Relaxed surfaces of BrW24N47 (P1)

Miller indices refer to the conventional cell with roughly a = 11.6 Å, b = 11.8 Å, c = 13.1 Å, alpha = 67.9°, beta = 64.2°, gamma = 90.5°. A slab's termination, or an adsorbate's site, needn't be the most stable one. Unless it was free, the lattice is the bulk crystal's, which may come from another functional.

A (1-10) slab (2 Br, 94 N and 48 W atoms), relaxed in r2SCAN with the first 70 atoms held:
144
Lattice="13.0885 0 0 3.6104 13.4578 0 0 0 31.2327" pbc="T T F"
N 4.638 4.068 11.753
W 13.34 7.874 11.785
N 12.535 9.516 11.919
N 16.215 12.615 11.924
N 11.971 12.466 12.044
N 15.148 8.052 12.088
W 3.891 8.256 12.059
N 9.76 6.303 12.247
W 3.177 3.311 12.599
W 8.215 10.317 12.799
W 11.778 10.867 12.926
N 3.534 1.551 13.016
N 12.632 6.713 13.036
N 7.434 11.984 13.025
N 10 10.48 13.213
N 7.442 1.547 13.278
W 11.019 6.005 13.564
W 16.324 13.118 13.704
Br 7.538 4.551 13.75
N 4.58 8.089 13.751
N 11.224 4.192 13.873
N 7.434 9.092 13.924
N 11.855 1.277 13.981
W 6.818 13.447 13.954
N 2.79 4.261 14.137
N 4.994 13.265 14.195
N 12.649 10.947 14.549
N 15.519 11.842 14.75
W 11.185 2.692 14.931
W 6.055 8.264 14.871
W 7.672 2.288 14.985
N 10.533 6.814 15.147
N 9.416 2.35 15.446
N 6.553 6.642 15.483
N 4.041 0.088 15.591
W 14.121 11.031 15.641
W 3.026 4.734 15.9
N 6.823 1.115 16.11
W 6.548 4.834 16.082
N 14.634 9.33 16.126
N 2.572 6.49 16.164
N 4.815 4.405 16.358
N 5.635 9.273 16.38
N 12.172 2.971 16.452
W 5.437 0.109 16.802
W 10.993 7.227 16.885
N 1.944 3.726 16.974
W 14.579 7.732 17.033
N 12.826 7.156 17.1
N 9.597 11.838 17.143
N 13.677 12.006 17.138
N 10.369 8.917 17.253
W 13.574 2.823 17.649
N 7.448 4.802 17.657
N 0.978 1.061 17.779
N 10.193 6.011 18.018
W 5.931 9.862 18.08
W 9.503 10.283 18.138
N 5.361 11.623 18.15
N 4.919 0.896 18.375
N 7.75 9.819 18.436
N 15.199 8 18.738
W 8.793 5.19 18.887
W 13.996 12.485 18.886
W 4.504 13.053 18.896
N 15.817 12.615 19.14
N 9.627 0.668 19.224
N 13.092 3.478 19.302
N 4.974 8.83 19.284
N 9.354 3.622 19.65
N 9.456 10.011 7.99
N 10.547 1.285 8.27
N 12.44 12.098 8.261
N 6.89 2.258 8.431
N 9.58 12.83 8.442
W 10.674 11.367 8.515
N 0.906 1.835 8.598
W 13.834 6.436 8.612
N 2.369 6.869 8.675
N 5.57 4.73 8.949
W 7.226 3.923 9.01
N 13.814 4.621 9.01
W 2.12 0.615 9.145
W 13.686 13.122 9.13
W 5.681 0.99 9.238
N 3.859 1.264 9.206
N 9.238 4.179 9.487
N 15.098 12.032 9.472
W 10.263 2.497 9.639
N 9.49 7.408 9.636
W 9.299 9.298 9.717
N 5.084 12.447 9.802
W 13.703 3.085 9.97
N 13.04 7.268 10.062
N 10.675 10.527 10.15
N 11.829 2.903 10.398
W 3.588 11.63 10.515
N 9.48 1.015 10.595
W 9.101 5.901 10.588
W 5.424 5.36 10.699
N 7.309 5.611 10.813
N 6.204 0.679 10.934
N 4.661 6.991 10.921
N 8.052 9.776 10.979
N 4.011 9.931 11.211
N 1.692 3.309 11.46
W 7.871 0.718 11.743
N 10.281 10.547 19.751
W 3.454 8.07 19.991
N 12.457 8.42 20.038
N 13.347 11.292 20.076
W 5.157 1.426 20.187
W 8.803 1.942 20.298
N 8.384 6.298 20.298
N 6.976 1.664 20.355
N 4.372 3.051 20.483
W 11.967 10.123 20.532
N 3.688 6.392 20.64
N 5.232 13.242 20.555
W 13.165 4.226 21.06
N 12.876 6 21.078
N 2.755 9.405 21.138
N 4.506 0.037 21.215
W 3.555 4.558 21.353
N 1.78 4.052 21.723
W 6.538 12.551 21.749
W 12.443 7.725 21.787
N 9.376 1.915 22.005
W 8.89 6.668 22.063
N 10.616 7.283 22.184
N 11.907 3.573 22.254
N 11.999 9.681 22.257
N 6.42 10.59 22.275
N 9.007 5.025 22.814
N 7.491 7.844 22.789
N 14.172 7.875 22.836
W 2.576 8.913 22.837
W 10.135 3.448 22.876
N 4.266 4.635 22.912
N 4.459 8.451 23.193
W 6.195 9.07 23.192
N 6.172 13.224 23.27
Br 15.123 10.875 24.083
N 10.345 3.045 24.544

A (111) slab (2 Br, 94 N and 48 W atoms), relaxed in r2SCAN with the first 70 atoms held:
144
Lattice="13.1604 0 0 3.5194 13.4816 0 0 0 31.101" pbc="T T F"
N 5.277 1.213 11.33
N 2.383 0.369 11.662
W 6.777 9.623 11.737
N 7.288 5.318 11.793
N 8.527 10.165 11.936
N 11.669 5.652 11.953
N 11.085 8.583 11.997
W 3.839 1.157 12.471
N 13.686 12.403 12.53
W 2.228 7.513 12.715
N 2.902 5.806 12.855
W 11.834 7.187 12.95
N 3.391 2.869 12.986
N 12.483 3.053 13.186
N 11 11.34 13.198
N 13.624 7.537 13.262
N 6.154 9.246 13.42
W 7.215 4.858 13.585
N 3.247 8.638 13.761
N 8.026 3.218 13.874
W 3.647 4.46 13.865
W 12.441 12.132 13.945
N 4.289 0.189 13.978
N 5.453 4.767 14.093
W 4.698 9.479 14.529
N 8.468 0.295 14.565
N 8.054 6.145 14.583
N 10.949 6.968 14.553
Br 14.378 10.68 14.743
N 4.363 11.289 14.745
N 12.9 0.641 14.887
W 12.288 2.381 14.887
W 8.705 2.054 15.13
N 10.502 2.385 15.352
N 2.843 4.393 15.519
W 9.411 6.907 15.582
W 4.164 12.797 15.791
W 7.6 13.286 15.759
N 8.115 11.534 16.033
N 13.242 3.4 16.096
N 8.94 8.621 16.058
N 5.007 8.729 16.166
N 5.824 13.448 16.242
W 12.6 10.785 16.612
N 7.819 2.281 16.717
W 1.474 4.424 16.746
N 5.084 0.981 16.76
W 9.045 10.24 16.941
N 14.071 6.156 16.959
N 13.177 9.047 17.013
N 10.812 10.776 17.013
N 9.672 5.886 17.088
N 16.388 12.4 17.337
N 13.41 12.007 17.666
W 6.323 1.921 17.75
W 14.121 7.759 17.897
W 4.557 8.234 17.894
N 5.163 6.531 18.134
N 2.72 8.292 18.12
N 5.601 3.5 18.344
N 2.089 3.762 18.375
W 14.981 12.595 18.5
N 8.34 10.068 18.638
N 11.244 0.883 18.931
W 9.494 5.409 18.872
N 5.428 9.366 19.075
N 6.839 0.881 19.18
N 10.26 3.747 19.168
W 5.886 5.15 19.154
N 7.722 5.412 19.357
N 11.073 6.642 7.708
N 13.441 2.211 7.996
N 14.087 8.248 8.066
N 13.637 5.284 8.294
W 9.923 5.335 8.368
W 12.785 6.91 8.437
N 10.104 3.44 8.473
N 5.659 2.654 8.646
W 9.858 11.401 8.626
W 12.822 0.687 8.776
W 4.6 4.133 8.763
N 8.31 10.769 8.799
N 9.641 13.24 8.849
W 0.995 3.658 8.97
N 4.539 12.994 9.017
N 2.853 3.727 9.095
N 8.466 6.023 9.185
N 5.397 5.59 9.543
N 11.061 0.484 9.678
W 6.269 1.318 9.764
W 9.865 2.121 9.765
W 14.21 8.837 9.842
N 8.128 1.615 9.96
N 12.769 7.677 10.144
N 10.756 10.845 10.139
N 14.141 10.729 10.179
W 6.965 6.273 10.293
N 13.412 3.631 10.61
N 6.741 8.049 10.761
W 4.873 12.552 10.819
N 2.333 8.098 10.926
N 5.735 10.949 10.944
W 14.605 12.327 10.981
N 10.342 2.936 11.298
N 16.35 12.293 11.557
W 11.929 3.86 11.697
W 10.342 10.23 11.84
N 13.35 7.612 19.525
W 6.919 10.192 19.826
N 10.411 6.525 19.895
W 11.329 2.483 19.953
N 14.975 11.657 20.097
N 13.074 3.093 20.202
W 1.721 3.335 20.159
N 6.599 11.938 20.278
N 2.494 1.759 20.568
W 11.881 7.356 20.72
N 10.43 11.672 20.668
W 6.775 0.025 20.85
N 5.143 5.224 20.859
W 3.3 0.112 21.232
N 7.485 9.171 21.231
N 2.352 4.785 21.279
N 11.036 8.864 21.474
N 5.137 0.386 21.571
N 10.639 2.248 21.59
W 14.55 11.354 21.933
N 8.074 0.564 22.031
W 3.806 5.539 22.029
N 12.429 6.361 22.007
W 10.943 10.536 22.054
N 12.819 10.865 22.33
N 3.742 7.384 22.387
W 9.841 0.922 22.669
N 2.732 10.187 22.721
N 14.639 12.951 22.723
N 6.19 13.282 22.8
W 7.653 9.653 23.016
N 9.411 10.508 23.176
W 3.919 8.974 23.326
N 5.566 9.625 23.306
N 8.026 8.195 23.813
Br 4.28 4.367 24.057
N 9.656 1.551 24.256

A (101) slab (2 Br, 94 N and 48 W atoms), relaxed in r2SCAN with the first 82 atoms held:
144
Lattice="11.811 0 0 5.0185 12.166 0 0 0 34.8148" pbc="T T F"
W 11.333 3.13 11.598
N 13.621 11.757 11.829
N 11.069 1.332 11.864
W 3.867 0.372 12.134
N 7.197 4.323 12.132
N 4.454 7.614 12.156
N 5.691 0.179 12.294
N 4.501 10.582 12.522
W 11.234 8.168 12.93
W 12.227 11.603 13.021
N 11.563 3.943 13.223
N 9.435 8.099 13.352
W 4.813 8.973 13.354
N 11.919 9.821 13.399
N 8.061 12.098 13.713
N 12.144 6.834 13.822
N 6.583 8.908 13.931
W 6.978 4.452 13.963
N 5.241 4.065 14.442
W 12.31 5.103 14.454
N 7.454 6.15 14.502
W 8.003 7.893 14.49
N 7.639 0.361 14.557
N 2.268 4.655 14.68
N 8.14 3.299 14.789
N 3.691 8.827 14.797
W 2.709 0.377 15.488
W 3.731 3.859 15.497
W 8.214 1.694 15.695
N 3.39 2.083 15.818
N 0.882 0.349 15.854
N 11.417 4.961 16.057
N 9.927 1.322 16.21
N 8.557 8.369 16.217
W 15.197 9.007 16.621
N 8.47 11.311 16.576
Br 11.322 10.882 16.739
W 11.258 0.286 16.976
N 13.437 8.711 17.007
N 4.016 4.728 17.093
N 7.133 1.777 17.198
N 15.698 10.704 17.169
W 9.144 9.686 17.306
N 4.375 7.711 17.509
W 11.084 5.212 17.857
W 11.879 8.73 18.05
N 9.31 4.938 18.232
W 4.654 6.04 18.219
N 11.482 6.959 18.308
N 6.463 5.781 18.485
N 11.721 1.037 18.606
N 12.1 4.03 18.846
W 6.866 1.673 19.022
N 8.4 9.502 18.95
N 5.085 1.428 19.423
W 7.856 4.981 19.369
N 7.826 0.264 19.742
W 12.31 2.399 19.691
N 12.177 9.483 19.664
N 7.416 3.241 19.809
N 3.797 5.909 19.846
N 2.273 2.137 20.116
W 7.811 10.002 20.646
W 3.79 1.299 20.732
N 5.97 10.026 20.694
W 12.998 10.844 20.656
N 8.218 5.916 20.913
N 14.773 10.469 20.902
N 8.45 11.682 21.041
N 11.334 2.391 21.258
W 3.537 6.293 21.621
W 4.461 9.771 21.737
N 8.439 8.784 21.862
N 13.541 6.232 21.968
N 4.197 7.974 22.003
N 4.375 2.09 22.295
W 8.806 7.014 22.273
N 12.136 10.964 22.271
N 10.63 6.821 22.433
N 4.422 5.058 22.662
W 11.154 2.643 23.069
W 12.147 6.078 23.16
N 15.547 9.77 7.338
N 11.926 9.107 8.247
N 5.497 0.371 8.604
N 9.216 9.888 8.739
W 10.848 10.635 8.721
N 3.896 2.996 8.818
W 4.267 9.643 8.92
N 6.245 10.026 8.939
N 4.959 7.494 9.016
N 7.562 5.499 9.449
W 5.184 1.88 9.585
W 6.686 7.106 9.663
N 15.585 11.297 9.739
N 6.808 2.659 9.834
W 12.572 8.876 9.949
W 7.736 9.887 9.889
N 14.492 8.493 9.978
W 2.903 3.515 10.323
N 11.721 10.499 10.347
N 12.906 3.284 10.518
W 7.921 4.031 10.51
W 3.87 7.058 10.532
N 3.301 5.289 10.668
N 9.756 3.693 10.76
N 7.593 8.231 10.78
N 8.112 11.373 10.985
N 11.613 7.807 11.107
N 3.905 2.144 11.254
W 15.423 11.809 11.473
N 4.897 10.553 23.317
N 9.318 2.689 23.51
W 4.618 3.423 23.482
N 11.853 4.297 23.465
N 7.818 11.812 23.71
N 7.959 6.858 23.911
N 12.027 1.372 24.018
N 6.358 3.146 24.161
W 12.134 11.024 24.196
W 6.035 11.816 24.217
N 3.154 3.152 24.549
N 3.539 7.076 24.614
W 7.936 2.376 24.667
N 7.707 0.572 24.807
N 12.474 6.836 24.813
N 10.445 10.91 24.805
N 13.243 9.691 24.906
W 13.86 7.929 25.357
W 8.556 11.367 25.371
W 7.737 7.555 25.642
N 8.296 9.249 25.801
N 6.509 11.372 25.864
N 3.894 0.788 26.207
W 4.289 6.515 26.238
W 3.538 2.811 26.333
N 8.446 3.362 26.295
N 6.024 7.287 26.298
N 4.299 4.704 26.567
N 8.767 6.223 26.725
Br 11.503 4.264 26.883
N 14.602 7.453 26.988
N 2.056 2.874 27.154
W 9.209 4.616 27.27

A (011) slab (2 Br, 94 N and 48 W atoms), relaxed in r2SCAN with the first 81 atoms held:
144
Lattice="11.5467 0 0 -5.7729 12.6812 0 0 0 34.6746" pbc="T T F"
N 8.514 1.122 11.326
N 1.014 11.457 12.233
N 4.411 9.64 12.325
N -1.267 3.288 12.434
N 6.599 5.141 12.395
N 1.105 5.156 12.39
N -4.984 11.715 12.481
N -1.154 9.37 12.656
N 4.784 2.855 12.809
W -0.117 4.278 13.463
W 0.005 10.549 13.492
W 5.468 10.631 13.479
W 5.751 4.149 13.674
N -1.105 5.548 14.369
N -1.021 11.725 14.436
N 6.504 9.502 14.482
N 0.789 3.162 14.615
N 4.419 11.672 14.596
N 4.643 5.222 14.679
N 1.074 9.59 14.664
N 7.036 3.403 14.82
N 3.057 1.372 15.497
N -3.041 7.536 15.583
N 2.757 7.317 15.671
W 4.404 0.153 15.892
N 8.895 1.386 15.938
W -1.577 6.451 15.894
W 1.454 2.121 15.983
W 7.025 8.552 15.981
W 10.149 0.02 16.123
W 4.228 6.309 16.115
W 1.37 8.464 16.086
N 5.945 1.032 16.224
W 7.358 2.308 16.219
N 0.249 0.775 16.398
N 5.643 7.432 16.489
N -0.151 7.479 16.454
N -2.02 5.189 17.169
N -4.122 9.747 17.32
N -1.899 11.805 17.355
N 1.674 3.184 17.471
N 3.844 5.265 17.594
N 1.857 9.444 17.569
N 3.915 11.642 17.555
W 8.45 4.193 18.269
W -3.034 10.799 18.393
Br 6.273 2.821 18.468
W 2.657 4.261 18.591
W 2.788 10.637 18.615
N 9.505 3.15 19.298
N 7.532 5.463 19.299
N 1.568 11.761 19.422
N 1.528 5.374 19.525
N -2.049 9.67 19.461
N -4.069 11.882 19.484
N 3.56 3.193 19.792
N 3.778 9.74 19.89
N 5.522 7.374 20.511
N 11.086 0.987 20.646
N -0.196 7.576 20.556
N 5.206 0.815 20.727
W 7.04 6.347 20.818
W 6.86 0.019 20.932
W 9.719 2.186 20.891
W -1.693 8.591 20.912
W 1.086 0.041 21.004
W 1.181 6.441 20.984
W 4.178 8.447 21.147
W 3.919 2.06 21.203
N 8.16 1.293 21.267
N -3.114 7.486 21.276
N 2.679 7.418 21.422
N 2.355 1.192 21.658
N 6.705 5.139 22.183
N -1.445 3.323 22.275
N -5.029 11.504 22.345
N 1.023 11.519 22.34
N 0.707 5.398 22.431
N -1.348 9.651 22.383
N 4.537 3.052 22.606
N 4.703 9.218 22.759
Br 2.29 10.098 6.197
N 4.163 5.408 7.47
N -1.133 11.225 7.646
N -1.54 12.338 7.623
N 4.821 6.319 7.843
W 2.325 10.402 8.547
N 1.712 11.895 9.383
N 9.235 3.226 9.508
N 6.86 5.145 9.472
W 3.896 5.434 9.521
W -1.935 11.676 9.548
N 3.356 9.359 9.586
W 7.422 3.388 9.714
N 2.202 6.004 9.686
N -3.748 11.922 9.713
N -1.788 9.804 9.975
N 4.042 3.712 10.172
N -0.165 1.198 10.513
N 6.281 2.054 10.454
N 4.873 0.111 10.633
N 4.911 6.929 10.681
N -0.442 7.23 10.723
W 6.962 0.098 10.911
W 6.732 6.268 10.947
W 9.899 2.232 10.959
W 1.29 0.233 11.104
W 4.341 2.174 11.176
W 1.174 6.549 11.176
N 8.05 7.525 11.186
W 3.753 8.436 11.156
W -1.798 8.473 11.165
N 2.609 1.445 11.512
N 2.183 7.903 11.941
W -0.186 4.15 23.386
W 5.576 4.337 23.388
W -0.23 10.641 23.442
W 5.673 10.512 23.669
N 1.178 3.061 23.921
N 4.28 5.53 23.948
N -1.182 11.873 24.306
N 6.623 3.611 24.746
N 4.909 11.852 24.733
N 6.58 9.35 24.841
N 0.492 9.529 24.771
N -0.998 4.983 24.857
N 2.19 7.152 25.316
N 3.227 1.684 25.507
N 9.098 1.767 25.457
W 1.876 2.808 25.624
W 3.581 5.934 25.578
N 8.177 6.961 25.734
W 4.588 0.371 25.804
W 10.581 0.743 25.758
W -1.589 6.426 25.816
W 0.71 8.057 25.806
W 7.438 2.445 25.907
W 6.567 7.828 25.866
N 6.329 1.124 26.273
N 2.729 4.417 26.257
N 0.43 1.775 26.358
N 5.042 6.852 26.364
N -0.492 7.243 27.016
N -1.687 12.165 27.147

A (112) slab (2 Br, 94 N and 48 W atoms), relaxed in r2SCAN with the first 50 atoms held:
144
Lattice="13.9337 0 0 0.9731 16.5456 0 0 0 27.5331" pbc="T T F"
W 5.498 9.251 11.47
N 9.308 1.64 11.552
N 8.717 15.624 11.797
N 9.757 7.363 11.863
N 10.235 11.428 11.856
N 10.316 4.436 12.137
W 14.313 9.974 12.131
N 2.355 1.546 12.282
W 11.062 6.12 12.27
N 6.023 10.789 12.321
N 4.305 8.322 12.502
N 5.923 16.538 12.528
N 5.734 4.505 12.557
W 0.608 2.154 12.734
W 9.69 2.877 12.872
N 6.752 13.654 13.023
W 7.309 15.422 12.987
N 12.803 10.477 13.058
N 1.525 9.105 13.288
N 2.349 13.497 13.29
W 11.246 11.392 13.401
N 0.81 3.746 13.581
W 6.244 12.012 13.69
N 8.162 3.237 13.844
N 2.452 6.289 13.815
W 2.966 8.068 13.756
Br 1.564 16.389 13.81
N 11.665 13.107 13.897
N 11.021 2.206 13.963
N 11.702 6.456 13.964
W 6.636 4.238 14.136
W 12.374 1.091 14.501
N 12.571 15.93 14.504
N 4.67 12.161 14.62
N 7.928 15.868 14.661
W 1.534 4.999 14.755
N 7.105 5.876 14.85
N 10.326 10.549 14.784
N 7.494 11.361 14.877
W 3.232 13.284 14.896
W 11.971 14.365 15.229
N 5.542 3.376 15.344
N 3.563 8.592 15.406
N 3.832 14.919 15.53
N 8.23 8.538 15.611
N 14.098 5.781 15.688
W 12.374 6.461 15.68
W 8.748 10.303 15.682
N 2.689 4.153 15.911
N 2.073 12.561 16.108
N 2.705 5.303 7.679
N 5.828 13.937 8.271
N 2.937 8.069 8.429
N 12.652 6.548 8.513
N 12.733 3.527 8.718
W 8.333 5.12 8.71
N 1.381 10.706 8.715
W 3.069 9.795 8.758
N 1.252 1.911 8.936
N 10.064 4.573 8.853
N 8.575 15.3 8.909
N 8.42 6.901 8.99
N 12.923 0.048 9.097
W 2.905 6.218 9.075
N 13.849 13.464 9.087
W 7.559 13.805 9.128
W 11.862 4.98 9.202
N 9.239 16.316 9.17
N 8.971 12.459 9.336
W 13.564 1.881 9.388
N 12.061 11.276 9.492
W 13.897 11.698 9.495
N 7.179 4.294 9.827
N 9.502 9.564 9.785
W 4.906 14.459 9.798
N 4.358 5.382 10.043
N 1.227 6.238 10.04
W 13.609 7.076 10.024
W 10.218 11.27 10.03
W 13.437 15.134 10.018
N 4.558 16.256 10.023
N 4.384 9.886 10.056
W 8.731 8.046 10.438
N 3.352 13.516 10.505
N 6.542 14.202 10.649
N 4.773 2.46 10.703
N 11.687 15.464 10.681
W 5.492 4.165 10.754
N 13.773 8.846 10.794
W 10.085 16.449 10.883
N 12.468 5.827 10.952
N 7.05 8.342 11.051
N 13.576 2.278 11.242
N 0.819 11.7 11.294
W 3.852 0.982 11.367
N 14.683 14.898 11.371
W 1.844 13.417 11.547
N 3.401 1.258 15.947
N 12.796 1.47 16.181
W 4.019 2.974 16.309
W 7.358 7.009 16.309
N 13.572 10.713 16.252
N 10.482 15.054 16.32
W 8.758 15.964 16.253
N 13.095 13.629 16.445
N 12.175 8.133 16.461
N 7.822 1.225 16.634
N 11.32 5.347 16.61
W 3.89 16.27 16.85
W 14.393 12.222 16.928
N 5.75 7.471 17.132
W 4.498 8.872 17.057
N 5.512 10.427 17.33
N 9.076 11.269 17.295
N 8.431 6.102 17.438
N 7.587 15.086 17.369
W 12.801 9.521 17.478
N 2.21 16.363 17.459
W 13.33 0.427 17.744
W 9.878 4.931 17.874
N 4.381 3.143 18.143
W 11.178 15.111 18.182
N 9.253 3.07 18.329
N 3.191 9.006 18.28
N 12.852 15.759 18.251
W 8.292 1.572 18.389
W 6.052 14.992 18.356
N 5.487 13.317 18.467
N 14.028 8.864 18.599
N 11.473 10.47 18.563
N 0.967 11.758 18.582
N 3.995 0.027 18.658
W 10.117 11.613 18.725
W 5.991 11.479 18.794
N 10.74 13.36 18.802
N 10.115 16.467 18.834
N 13.474 1.506 19.022
W 4.841 1.693 19.117
W 1.635 9.915 19.063
N 6.619 1.66 19.348
N 10.459 5.537 19.328
N 4.911 11.03 19.993
Br 8.162 11.044 20.313
N 1.73 9.826 20.737
